Relaxed structures: Ge/Si0.1875Ge0.8125 on Si0.25Ge0.75(110)

Each layer is strained to the substrate's lattice, and an alloy is one quasirandom cell.

A superlattice of the two layers (Ge116Si12), relaxed in r2SCAN:
128
Lattice="7.9139 0 0 0 11.192 0 0 0 31.9127" pbc="T T T"
Ge 3.962 0.006 1.014
Ge 7.907 0.02 0.971
Ge 1.979 4.192 0.997
Ge 5.936 4.166 0.972
Ge 3.964 5.605 0.963
Ge 7.908 5.591 1.005
Ge 1.978 9.796 1.001
Ge 5.935 9.783 1.004
Ge -0.001 1.392 2.996
Ge 3.958 1.392 3.017
Ge 1.98 2.804 3.006
Ge 5.934 2.804 3.001
Ge 3.959 6.984 2.988
Ge 7.912 6.985 3.009
Ge 1.977 8.399 3.002
Ge 5.937 8.398 3.01
Ge 0.001 0.004 5.006
Ge 3.956 0.003 5.02
Ge 1.978 4.19 5.014
Ge 5.936 4.192 5.008
Ge 0.001 5.601 5.018
Ge 3.956 5.602 5.004
Ge 1.979 9.782 5.014
Ge 5.935 9.785 5.017
Ge 0 1.393 7.016
Ge 3.957 1.393 7.024
Ge 1.979 2.803 7.022
Ge 5.935 2.804 7.016
Ge 0 6.987 7.026
Ge 3.957 6.987 7.019
Ge 1.978 8.397 7.022
Ge 5.936 8.397 7.024
Ge 0 0.004 9.024
Ge 3.957 0.004 9.027
Ge 1.978 4.189 9.031
Ge 5.936 4.189 9.026
Ge 0 5.599 9.034
Ge 3.957 5.6 9.03
Ge 1.979 9.787 9.026
Ge 5.935 9.787 9.028
Ge 0 1.388 11.034
Ge 3.957 1.389 11.034
Ge 1.979 2.799 11.037
Ge 5.935 2.799 11.031
Ge 0 6.991 11.039
Ge 3.957 6.991 11.039
Ge 1.978 8.401 11.033
Ge 5.936 8.4 11.034
Ge 3.958 0.003 13.041
Ge 7.913 0.003 13.045
Ge 1.978 4.195 13.039
Ge 5.935 4.192 13.033
Ge 3.958 5.603 13.048
Ge 7.913 5.602 13.045
Ge 1.979 9.782 13.043
Ge 5.935 9.778 13.048
Ge 0.001 1.409 15.043
Ge 3.956 1.408 15.036
Ge 5.935 2.82 15.047
Ge 1.978 8.383 15.044
Ge 1.979 2.821 15.054
Ge 0.002 6.965 15.073
Ge 3.955 6.965 15.081
Ge 5.936 8.384 15.054
Ge 0.006 0.016 17.043
Ge 3.951 0.013 17.03
Ge 5.935 4.245 17.038
Si 0.005 5.593 17.039
Ge 1.978 9.79 17.03
Ge 5.936 9.804 17.035
Ge 1.979 4.22 17.067
Si 3.952 5.596 17.052
Ge 0.028 1.429 19.035
Ge 3.929 1.429 19.013
Si 1.98 2.818 19.02
Ge 5.933 2.817 19.024
Ge 3.96 6.97 19.018
Ge 7.911 6.97 18.996
Ge 1.976 8.389 19.023
Ge 5.937 8.391 19.015
Ge 3.957 0.015 21.005
Ge 7.912 0.031 21.05
Ge 1.98 4.174 20.991
Ge 0 5.585 21.006
Ge 1.977 9.79 21.023
Ge 5.936 9.788 21.011
Ge 5.936 4.171 21.051
Ge 3.958 5.599 21.051
Ge 3.984 1.428 22.995
Si 7.888 1.428 23.003
Ge 1.951 2.79 23
Si 5.962 2.79 23.006
Ge 0.005 6.967 23.016
Si 3.953 6.967 23.023
Ge 2.007 8.361 23
Ge 5.908 8.361 22.999
Ge 7.913 0.032 24.947
Ge 5.936 4.222 24.941
Si 3.957 5.6 24.944
Ge 3.956 0.015 24.976
Ge 1.979 4.222 24.99
Si 0.001 5.585 24.967
Ge 1.977 9.799 24.963
Ge 5.936 9.799 24.971
Si 1.981 2.823 26.945
Ge 3.961 6.964 26.925
Ge 7.909 6.963 26.923
Ge 1.974 8.387 26.95
Ge 5.939 8.387 26.948
Ge 0.027 1.433 26.954
Ge 3.929 1.434 26.953
Ge 5.932 2.823 26.952
Ge 3.955 0.015 28.937
Ge 1.98 4.171 28.922
Ge 0.001 5.583 28.935
Ge 1.977 9.792 28.95
Ge 5.935 9.795 28.936
Ge 0 0.031 28.967
Ge 5.936 4.172 28.983
Ge 3.957 5.6 28.965
Ge 3.985 1.413 30.935
Si 7.887 1.412 30.93
Ge 1.951 2.772 30.925
Si 5.962 2.774 30.931
Ge 0.003 6.99 30.924
Si 3.955 6.988 30.919
Ge 2.008 8.375 30.933
Ge 5.907 8.374 30.923
